Relaxed structures: bilayer NbPdTe5

The layers stand free in vacuum.

One layer alone (2 Nb, 2 Pd and 10 Te atoms), relaxed in r2SCAN+rVV10:
14
Lattice="3.7443 0 0 0 15.5144 0 0 0 25.92" pbc="T T F"
Te 2.808 2.511 14.1
Te 0.936 5.095 14.854
Te 2.808 8.709 14.867
Te 2.808 11.86 14.883
Te 0.936 15.454 14.877
Nb 0.936 2.522 16.262
Pd 2.808 6.4 16.293
Pd 2.808 14.157 16.321
Nb 0.936 10.279 16.352
Te 2.808 0.952 17.747
Te 2.808 4.103 17.732
Te 0.936 7.697 17.738
Te 0.936 12.853 17.76
Te 2.808 10.268 18.514
